Relaxed structures from a DFT study of O2 adsorbed on bare Cu(111)

They can include metastable forms and reference structures, such as a clean host or a free molecule. Learned potentials proposed many of the starting structures, and made any amorphous part.

A slab (Cu64O2), relaxed in r2SCAN+rVV10 with the first 32 atoms held:
66
Lattice="10.07 0 0 -5.035 8.7209 0 0 0 23" pbc="T T F"
Cu 0 1.454 5
Cu 2.518 1.454 5
Cu 5.035 1.454 5
Cu 7.553 1.454 5
Cu -1.259 3.634 5
Cu 1.259 3.634 5
Cu 3.776 3.634 5
Cu 6.294 3.634 5
Cu -2.518 5.814 5
Cu 0 5.814 5
Cu 2.518 5.814 5
Cu 5.035 5.814 5
Cu -3.776 7.994 5
Cu -1.259 7.994 5
Cu 1.259 7.994 5
Cu 3.776 7.994 5
Cu 1.259 0.727 7.056
Cu 3.776 0.727 7.056
Cu 6.294 0.727 7.056
Cu 8.811 0.727 7.056
Cu 0 2.907 7.056
Cu 2.518 2.907 7.056
Cu 5.035 2.907 7.056
Cu 7.553 2.907 7.056
Cu -1.259 5.087 7.056
Cu 1.259 5.087 7.056
Cu 3.776 5.087 7.056
Cu 6.294 5.087 7.056
Cu -2.518 7.267 7.056
Cu 0 7.267 7.056
Cu 2.518 7.267 7.056
Cu 5.035 7.267 7.056
Cu 2.481 0.013 9.078
Cu 7.527 0.02 9.095
Cu 10.041 0.036 9.074
Cu 1.224 2.214 9.083
Cu 3.769 2.164 9.125
Cu 6.244 2.172 9.136
Cu 8.784 2.218 9.081
Cu -0.036 4.421 9.138
Cu 2.496 4.363 9.088
Cu 5.007 4.366 9.099
Cu 7.517 4.368 9.091
Cu 1.23 6.55 9.106
Cu -1.289 6.565 9.125
Cu 3.752 6.557 9.092
Cu 6.262 6.554 9.092
Cu -0.02 8.718 9.121
Cu -0.038 1.5 11.12
Cu 2.425 1.51 11.097
Cu 7.57 1.502 11.109
Cu 3.755 3.613 11.129
Cu 6.251 3.618 11.136
Cu -1.288 3.684 11.131
Cu 1.22 3.681 11.126
Cu -2.597 5.798 11.11
Cu 2.544 5.782 11.098
Cu 5.007 5.804 11.131
Cu -3.866 8.01 11.103
Cu -1.475 8.028 11.114
Cu 1.428 7.997 11.115
Cu 3.81 8.015 11.106
Cu 5.03 1.389 11.271
Cu -0.046 5.901 11.254
O 0.406 7.396 12.607
O -0.478 8.609 12.631

A slab (Cu64O2), relaxed in r2SCAN+rVV10 with the first 32 atoms held:
66
Lattice="10.07 0 0 -5.035 8.7209 0 0 0 23" pbc="T T F"
Cu 0 1.454 5
Cu 2.518 1.454 5
Cu 5.035 1.454 5
Cu 7.553 1.454 5
Cu -1.259 3.634 5
Cu 1.259 3.634 5
Cu 3.776 3.634 5
Cu 6.294 3.634 5
Cu -2.518 5.814 5
Cu 0 5.814 5
Cu 2.518 5.814 5
Cu 5.035 5.814 5
Cu -3.776 7.994 5
Cu -1.259 7.994 5
Cu 1.259 7.994 5
Cu 3.776 7.994 5
Cu 1.259 0.727 7.056
Cu 3.776 0.727 7.056
Cu 6.294 0.727 7.056
Cu 8.811 0.727 7.056
Cu 0 2.907 7.056
Cu 2.518 2.907 7.056
Cu 5.035 2.907 7.056
Cu 7.553 2.907 7.056
Cu -1.259 5.087 7.056
Cu 1.259 5.087 7.056
Cu 3.776 5.087 7.056
Cu 6.294 5.087 7.056
Cu -2.518 7.267 7.056
Cu 0 7.267 7.056
Cu 2.518 7.267 7.056
Cu 5.035 7.267 7.056
Cu 2.49 0.013 9.094
Cu 5.007 0.012 9.091
Cu 7.529 0.014 9.081
Cu 10.043 0.013 9.082
Cu 1.228 2.2 9.099
Cu 3.745 2.193 9.095
Cu 6.266 2.191 9.09
Cu 8.781 2.215 9.118
Cu -0.041 4.38 9.119
Cu 2.482 4.377 9.092
Cu 5.005 4.377 9.088
Cu 7.528 4.378 9.115
Cu -1.283 6.545 9.126
Cu 6.291 6.543 9.122
Cu 1.214 6.551 9.103
Cu 3.75 6.559 9.084
Cu 7.498 1.443 11.115
Cu -0.034 1.456 11.113
Cu 2.473 1.474 11.131
Cu 4.985 1.469 11.125
Cu 1.235 3.644 11.122
Cu 6.194 3.617 11.097
Cu 3.727 3.651 11.124
Cu 2.515 5.84 11.109
Cu 4.979 5.833 11.118
Cu -3.817 8.017 11.118
Cu -1.295 8.047 11.112
Cu 1.241 8.039 11.108
Cu 3.745 8.015 11.119
Cu -1.348 3.574 11.192
Cu -2.6 5.838 11.209
Cu 0.05 5.887 11.175
O -1.772 4.798 12.652
O -0.474 5.388 12.898

A slab (Cu64O2), relaxed in r2SCAN+rVV10 with the first 32 atoms held:
66
Lattice="10.07 0 0 -5.035 8.7209 0 0 0 23" pbc="T T F"
Cu 0 1.454 5
Cu 2.518 1.454 5
Cu 5.035 1.454 5
Cu 7.553 1.454 5
Cu -1.259 3.634 5
Cu 1.259 3.634 5
Cu 3.776 3.634 5
Cu 6.294 3.634 5
Cu -2.518 5.814 5
Cu 0 5.814 5
Cu 2.518 5.814 5
Cu 5.035 5.814 5
Cu -3.776 7.994 5
Cu -1.259 7.994 5
Cu 1.259 7.994 5
Cu 3.776 7.994 5
Cu 1.259 0.727 7.056
Cu 3.776 0.727 7.056
Cu 6.294 0.727 7.056
Cu 8.811 0.727 7.056
Cu 0 2.907 7.056
Cu 2.518 2.907 7.056
Cu 5.035 2.907 7.056
Cu 7.553 2.907 7.056
Cu -1.259 5.087 7.056
Cu 1.259 5.087 7.056
Cu 3.776 5.087 7.056
Cu 6.294 5.087 7.056
Cu -2.518 7.267 7.056
Cu 0 7.267 7.056
Cu 2.518 7.267 7.056
Cu 5.035 7.267 7.056
Cu 2.5 0.009 9.122
Cu 4.997 0.029 9.118
Cu 7.492 0.012 9.133
Cu 10.033 0.015 9.09
Cu 1.272 2.172 9.138
Cu 3.747 2.197 9.108
Cu 6.27 2.202 9.095
Cu 8.805 2.188 9.08
Cu -0.014 4.366 9.081
Cu 2.487 4.388 9.089
Cu 5.014 4.38 9.093
Cu 7.543 4.367 9.074
Cu -1.29 6.548 9.075
Cu 1.221 6.587 9.122
Cu 3.745 6.563 9.097
Cu 6.268 6.555 9.091
Cu -0.003 1.468 11.133
Cu 7.571 1.506 11.108
Cu 5.094 1.664 11.12
Cu -1.271 3.642 11.117
Cu 1.246 3.642 11.129
Cu 3.73 3.735 11.101
Cu 6.296 3.718 11.105
Cu -2.581 5.788 11.101
Cu -0.028 5.768 11.095
Cu 2.46 5.867 11.131
Cu 4.98 5.857 11.129
Cu -1.371 7.843 11.116
Cu -3.862 7.998 11.109
Cu 3.707 8.027 11.137
Cu 2.539 1.435 11.255
Cu 1.164 8.079 11.265
O 4.072 1.084 12.614
O -0.388 8.424 12.633

A slab (Cu64O2, net moment 1 μB), relaxed in r2SCAN+rVV10 with the first 32 atoms held:
66
Lattice="10.07 0 0 -5.035 8.7209 0 0 0 23" pbc="T T F"
Cu 0 1.454 5
Cu 2.518 1.454 5
Cu 5.035 1.454 5
Cu 7.553 1.454 5
Cu -1.259 3.634 5
Cu 1.259 3.634 5
Cu 3.776 3.634 5
Cu 6.294 3.634 5
Cu -2.518 5.814 5
Cu 0 5.814 5
Cu 2.518 5.814 5
Cu 5.035 5.814 5
Cu -3.776 7.994 5
Cu -1.259 7.994 5
Cu 1.259 7.994 5
Cu 3.776 7.994 5
Cu 1.259 0.727 7.056
Cu 3.776 0.727 7.056
Cu 6.294 0.727 7.056
Cu 8.811 0.727 7.056
Cu 0 2.907 7.056
Cu 2.518 2.907 7.056
Cu 5.035 2.907 7.056
Cu 7.553 2.907 7.056
Cu -1.259 5.087 7.056
Cu 1.259 5.087 7.056
Cu 3.776 5.087 7.056
Cu 6.294 5.087 7.056
Cu -2.518 7.267 7.056
Cu 0 7.267 7.056
Cu 2.518 7.267 7.056
Cu 5.035 7.267 7.056
Cu 2.483 0.017 9.089
Cu 5.002 0.018 9.094
Cu 7.521 0.018 9.087
Cu 10.033 0.021 9.087
Cu 1.223 2.2 9.091
Cu 3.743 2.199 9.094
Cu 6.261 2.2 9.094
Cu 8.774 2.216 9.117
Cu -0.044 4.386 9.131
Cu 2.482 4.381 9.091
Cu 5.003 4.382 9.089
Cu 7.533 4.374 9.115
Cu -1.28 6.55 9.115
Cu 1.209 6.554 9.118
Cu 3.739 6.562 9.087
Cu 6.26 6.56 9.088
Cu -0.032 1.456 11.112
Cu 2.481 1.472 11.123
Cu 4.989 1.48 11.126
Cu 7.497 1.458 11.117
Cu 1.258 3.634 11.1
Cu 3.742 3.656 11.124
Cu 6.23 3.65 11.114
Cu 2.499 5.841 11.112
Cu 4.988 5.841 11.119
Cu -2.596 5.859 11.099
Cu -3.823 8.021 11.119
Cu -1.305 8.041 11.114
Cu 1.228 8.04 11.117
Cu 3.736 8.017 11.12
Cu -1.321 3.611 11.203
Cu -0.011 5.879 11.203
O -1.03 4.186 13.041
O -0.36 5.339 13.04

A slab (Cu64O2), relaxed in rev-vdW-DF2 with the first 32 atoms held:
66
Lattice="10.204 0 0 -5.102 8.8369 0 0 0 23.3059" pbc="T T F"
Cu 0 1.473 5.066
Cu 2.551 1.473 5.066
Cu 5.102 1.473 5.066
Cu 7.653 1.473 5.066
Cu -1.276 3.682 5.066
Cu 1.276 3.682 5.066
Cu 3.826 3.682 5.066
Cu 6.378 3.682 5.066
Cu -2.551 5.891 5.066
Cu 0 5.891 5.066
Cu 2.551 5.891 5.066
Cu 5.102 5.891 5.066
Cu -3.826 8.1 5.066
Cu -1.276 8.1 5.066
Cu 1.276 8.1 5.066
Cu 3.826 8.1 5.066
Cu 1.276 0.737 7.15
Cu 3.826 0.737 7.15
Cu 6.378 0.737 7.15
Cu 8.928 0.737 7.15
Cu 0 2.946 7.15
Cu 2.551 2.946 7.15
Cu 5.102 2.946 7.15
Cu 7.653 2.946 7.15
Cu -1.276 5.155 7.15
Cu 1.276 5.155 7.15
Cu 3.826 5.155 7.15
Cu 6.378 5.155 7.15
Cu -2.551 7.364 7.15
Cu 0 7.364 7.15
Cu 2.552 7.364 7.15
Cu 5.102 7.364 7.15
Cu 2.517 0.011 9.194
Cu 7.631 0.017 9.212
Cu 10.178 0.035 9.191
Cu 1.243 2.242 9.199
Cu 3.823 2.189 9.244
Cu 8.905 2.246 9.199
Cu 2.533 4.417 9.206
Cu 5.078 4.421 9.218
Cu 7.62 4.421 9.209
Cu -1.301 6.65 9.245
Cu 1.249 6.633 9.226
Cu 3.807 6.642 9.209
Cu 6.349 6.638 9.21
Cu -0.016 8.83 9.244
Cu 6.33 2.196 9.256
Cu -0.033 4.479 9.256
Cu 2.459 1.531 11.242
Cu 2.588 5.851 11.242
Cu -3.915 8.113 11.25
Cu -0.033 1.519 11.268
Cu 7.678 1.52 11.256
Cu -1.298 3.733 11.279
Cu 1.24 3.729 11.274
Cu 3.812 3.655 11.277
Cu 6.339 3.66 11.285
Cu -2.626 5.87 11.256
Cu 5.081 5.875 11.28
Cu -1.502 8.134 11.256
Cu 1.466 8.099 11.256
Cu 3.871 8.118 11.253
Cu 5.104 1.4 11.422
Cu -0.042 5.979 11.406
O 0.432 7.498 12.761
O -0.483 8.702 12.783

A slab (Cu64O2), relaxed in vdW-DF2 with the first 32 atoms held:
66
Lattice="10.6168 0 0 -5.3084 9.1944 0 0 0 24.2489" pbc="T T F"
Cu 0 1.533 5.271
Cu 2.655 1.533 5.271
Cu 5.308 1.533 5.271
Cu 7.963 1.533 5.271
Cu -1.327 3.831 5.271
Cu 1.327 3.831 5.271
Cu 3.981 3.831 5.271
Cu 6.636 3.831 5.271
Cu -2.655 6.13 5.271
Cu 0 6.13 5.271
Cu 2.655 6.13 5.271
Cu 5.308 6.13 5.271
Cu -3.981 8.428 5.271
Cu -1.327 8.428 5.271
Cu 1.327 8.428 5.271
Cu 3.981 8.428 5.271
Cu 1.327 0.766 7.439
Cu 3.981 0.766 7.439
Cu 6.636 0.766 7.439
Cu 9.289 0.766 7.439
Cu 0 3.065 7.439
Cu 2.655 3.065 7.439
Cu 5.308 3.065 7.439
Cu 7.963 3.065 7.439
Cu -1.327 5.363 7.439
Cu 1.327 5.363 7.439
Cu 3.981 5.363 7.439
Cu 6.636 5.363 7.439
Cu -2.655 7.662 7.439
Cu 0 7.662 7.439
Cu 2.655 7.662 7.439
Cu 5.308 7.662 7.439
Cu -0.013 0.035 9.548
Cu 2.637 0.002 9.565
Cu 7.954 0.01 9.582
Cu -1.334 2.336 9.562
Cu 1.306 2.331 9.562
Cu 3.994 2.263 9.624
Cu 6.593 2.267 9.64
Cu 2.649 4.585 9.573
Cu 5.298 4.588 9.587
Cu 7.939 4.586 9.576
Cu -0.021 4.667 9.637
Cu -1.337 6.915 9.63
Cu 1.311 6.897 9.612
Cu 3.975 6.902 9.576
Cu 6.619 6.896 9.578
Cu -0.003 9.177 9.626
Cu -0.016 1.58 11.73
Cu 2.551 1.606 11.699
Cu 8.027 1.587 11.712
Cu 3.993 3.775 11.744
Cu -1.328 3.881 11.741
Cu 1.306 3.882 11.738
Cu 2.74 6.05 11.697
Cu -2.731 6.076 11.71
Cu 5.307 6.089 11.747
Cu -4.084 8.428 11.699
Cu -1.643 8.442 11.738
Cu 1.638 8.422 11.73
Cu 4.077 8.437 11.705
Cu 6.61 3.785 11.75
Cu 5.362 1.454 11.932
Cu -0.05 6.186 11.919
O 0.487 7.777 13.163
O -0.494 9.048 13.187

A slab (Cu64O2), relaxed in RPBE with the first 32 atoms held:
66
Lattice="10.3882 0 0 -5.1941 8.9965 0 0 0 23.7268" pbc="T T F"
Cu 0 1.5 5.158
Cu 2.598 1.5 5.158
Cu 5.194 1.5 5.158
Cu 7.792 1.5 5.158
Cu -1.299 3.749 5.158
Cu 1.299 3.749 5.158
Cu 3.895 3.749 5.158
Cu 6.493 3.749 5.158
Cu -2.598 5.998 5.158
Cu 0 5.998 5.158
Cu 2.598 5.998 5.158
Cu 5.194 5.998 5.158
Cu -3.895 8.247 5.158
Cu -1.299 8.247 5.158
Cu 1.299 8.247 5.158
Cu 3.895 8.247 5.158
Cu 1.299 0.75 7.279
Cu 3.895 0.75 7.279
Cu 6.493 0.75 7.279
Cu 9.089 0.75 7.279
Cu 0 2.999 7.279
Cu 2.598 2.999 7.279
Cu 5.194 2.999 7.279
Cu 7.792 2.999 7.279
Cu -1.299 5.248 7.279
Cu 1.299 5.248 7.279
Cu 3.895 5.248 7.279
Cu 6.493 5.248 7.279
Cu -2.598 7.497 7.279
Cu 0 7.497 7.279
Cu 2.598 7.497 7.279
Cu 5.194 7.497 7.279
Cu 2.568 0.01 9.364
Cu 7.765 0.014 9.383
Cu 10.362 0.035 9.354
Cu 3.892 2.23 9.407
Cu 6.444 2.236 9.42
Cu 1.266 2.282 9.362
Cu 9.066 2.286 9.362
Cu 2.579 4.497 9.369
Cu 5.171 4.502 9.381
Cu 7.758 4.502 9.373
Cu -0.033 4.561 9.421
Cu -1.324 6.774 9.414
Cu 1.273 6.755 9.392
Cu 3.877 6.762 9.371
Cu 6.465 6.759 9.372
Cu -0.016 8.99 9.408
Cu 2.501 1.562 11.437
Cu 2.641 5.956 11.435
Cu -3.981 8.261 11.443
Cu 3.941 8.264 11.447
Cu -0.034 1.546 11.462
Cu 7.815 1.546 11.45
Cu 3.882 3.725 11.472
Cu 6.456 3.729 11.482
Cu -1.322 3.799 11.475
Cu 1.264 3.795 11.469
Cu -2.67 5.979 11.45
Cu 5.176 5.984 11.475
Cu 1.488 8.239 11.473
Cu -1.52 8.291 11.473
Cu 5.192 1.434 11.609
Cu -0.037 6.083 11.602
O 0.44 7.635 13.002
O -0.482 8.828 13.027
